Relaxed surfaces of NaInZn3Te5 (P213)

Miller indices refer to the conventional cell with roughly a = 10.5 Å. A slab's termination, or an adsorbate's site, needn't be the most stable one. Unless it was free, the lattice is the bulk crystal's, which may come from another functional.

A (201) slab (20 In, 20 Na, 100 Te and 60 Zn atoms), relaxed in r2SCAN+rVV10 with the first 64 atoms held:
200
Lattice="10.5459 0 0 0 23.5813 0 0 0 40.7846" pbc="T T F"
Te 10.005 9.245 16.791
Zn 0.393 21.068 16.843
Te 7.092 12.604 16.938
In 3.429 0.825 16.971
Te 4.539 15.522 17.183
Te 1.251 18.612 17.303
Na 6.59 2.949 17.444
Zn 9.347 6.727 17.421
Na 3.956 20.634 17.446
Te 0.734 5.044 17.84
Zn 4.88 11.422 17.915
Te 5.814 23.273 17.909
Zn 10.153 2.727 18.153
Te 6.007 9.104 18.229
Te 0.541 14.457 18.159
Zn 4.074 7.422 18.647
Na 1.317 11.199 18.624
Na 9.229 17.096 18.622
Te 6.524 19.118 18.766
Te 9.812 22.208 18.885
Te 1.82 1.544 19.13
In 8.702 13.324 19.097
Zn 5.666 16.662 19.226
Te 4.732 4.903 19.278
Te 8.726 6.991 20.027
In 1.844 18.749 20.038
Te 2.083 8.389 20.09
Zn 8.495 20.336 20.11
Te 8.463 2.433 20.211
Te 4.022 12.528 20.156
Zn 6.472 0.699 20.303
Zn 2.051 14.334 20.323
Zn 7.324 9.248 20.461
Zn 1.199 22.882 20.482
Te 9.295 11.054 20.629
Te 3.19 21.148 20.574
Zn 3.222 3.246 20.675
In 7.117 4.832 20.747
Te 7.356 15.192 20.695
Te 3.453 16.59 20.758
Te 10.005 18.678 21.507
Zn 0.393 6.919 21.559
In 3.429 10.257 21.687
Te 7.092 22.037 21.654
Te 4.539 1.373 21.9
Te 1.251 4.463 22.019
Zn 9.347 16.159 22.137
Na 3.956 6.485 22.163
Na 6.59 12.382 22.16
Te 5.814 9.125 22.626
Te 0.734 14.477 22.556
Zn 4.88 20.855 22.631
Te 0.541 0.308 22.875
Zn 10.153 12.159 22.87
Te 6.007 18.537 22.945
Na 9.229 2.947 23.338
Na 1.317 20.632 23.341
Zn 4.074 16.855 23.364
Te 6.524 4.969 23.482
Te 9.812 8.059 23.601
Te 1.82 10.977 23.847
In 8.702 22.757 23.814
Zn 5.666 2.513 23.942
Te 4.732 14.336 23.994
Te 6.991 17.773 7.368
Te 1.284 23.223 7.798
Zn 0.536 1.861 8.404
Te 0.576 19.084 8.593
Te 6.037 13.873 8.7
Zn 5.53 16.399 8.879
Na 1.314 16.137 9.334
Na 9.427 21.657 9.299
Te 10.1 3.896 9.423
In 8.622 18.204 9.518
Te 4.849 9.823 9.831
Zn 4.343 12.383 9.834
Te 8.939 11.673 10.321
In 1.922 23.368 10.557
Te 8.605 7.235 10.736
Te 2.076 13.23 10.72
Te 3.954 17.343 10.721
Zn 1.848 19.353 10.81
Zn 7.516 13.848 10.909
Te 3.336 2.238 11.026
Zn 9.096 2.14 11.096
Te 9.252 15.876 11.104
Te 7.358 20.119 11.149
Te 3.617 21.296 11.098
In 7.319 9.637 11.23
Zn 1.299 3.723 11.368
Zn 6.727 5.81 11.51
Zn 3.604 8.467 11.603
Te 10.029 23.545 11.988
Zn 0.325 11.701 12.096
Te 7.046 3.275 12.215
In 3.517 15.103 12.28
Te 4.364 6.158 12.387
Te 1.328 9.259 12.574
Na 6.649 17.303 12.567
Zn 9.194 20.457 12.825
Na 3.958 11.441 12.923
Te 5.912 13.9 13.112
Zn 4.787 1.887 13.205
Te 0.833 19.192 13.197
Zn 10.185 16.869 13.357
Te 0.571 5.028 13.476
Te 6.027 23.248 13.473
Zn 4.043 21.534 13.714
Na 9.197 7.727 13.833
Na 1.329 1.635 14.007
Te 6.503 9.723 13.967
Te 9.78 12.77 14.181
In 8.69 3.899 14.415
Te 1.826 15.682 14.423
Zn 5.589 7.304 14.486
Te 4.74 19.062 14.553
In 1.839 9.335 15.337
Te 8.724 21.155 15.343
Te 4.043 3.093 15.426
Zn 8.462 10.893 15.395
Te 2.136 22.496 15.365
Te 8.484 16.593 15.462
Zn 2.083 4.874 15.642
Zn 6.48 14.867 15.556
Zn 7.28 23.389 15.722
Zn 1.163 13.46 15.76
Te 9.272 1.623 15.915
Te 7.341 5.813 15.927
Te 3.16 11.728 15.912
Zn 3.229 17.398 15.944
In 7.117 18.97 16.024
Te 3.437 7.162 16.052
Te 8.71 16.419 24.733
In 1.844 4.611 24.76
Zn 8.502 6.183 24.841
Te 8.433 11.854 24.872
Te 2.068 17.769 24.858
Te 3.999 21.959 24.87
Zn 6.436 10.122 25.025
Zn 2.008 0.193 25.062
Zn 7.356 18.707 25.142
Zn 1.208 8.715 25.229
Te 3.211 6.988 25.322
Te 7.409 1.086 25.419
Te 3.451 2.426 25.442
Zn 3.189 12.689 25.39
In 7.112 14.247 25.448
Te 9.316 20.488 25.358
Te 10.013 4.52 26.232
Zn 0.316 16.277 26.298
Te 7.099 7.899 26.362
In 3.417 19.682 26.369
Te 4.507 10.811 26.604
Te 1.23 13.858 26.818
Na 6.601 21.947 26.778
Na 3.924 15.854 26.951
Zn 9.316 2.047 27.071
Te 0.754 0.334 27.312
Te 5.844 18.554 27.309
Zn 4.912 6.713 27.428
Te 6.106 4.39 27.587
Zn 10.06 21.694 27.579
Te 0.639 9.682 27.673
Na 9.231 12.14 27.862
Zn 3.921 3.124 27.959
Na 1.376 6.278 28.217
Te 6.601 14.323 28.21
Te 9.637 17.423 28.397
In 8.79 8.478 28.504
Te 1.773 20.306 28.57
Zn 5.598 11.881 28.689
Te 4.756 0.036 28.797
Zn 8.877 15.114 29.181
Zn 1.454 17.771 29.274
Zn 6.572 19.858 29.416
Te 2.085 3.462 29.636
In 2.046 13.945 29.555
Te 8.89 2.285 29.687
Te 3.979 7.705 29.681
Zn 3.823 21.441 29.689
Te 8.609 21.344 29.759
Zn 2.243 9.733 29.876
Zn 7.121 4.228 29.975
Te 3.332 16.346 30.049
Te 9.227 6.238 30.063
Te 7.349 10.351 30.065
In 7.195 0.213 30.228
Te 3.666 11.908 30.464
Zn 9.616 11.199 30.951
Te 10.122 13.758 30.954
In 3.349 5.378 31.267
Te 4.827 19.686 31.362
Na 4.154 1.925 31.486
Na 6.587 7.445 31.451
Zn 0.257 7.182 31.905
Te 0.764 9.708 32.085
Te 5.848 4.497 32.192
Zn 5.809 21.72 32.381
Te 6.557 0.359 32.987
Te 1.718 5.808 33.416
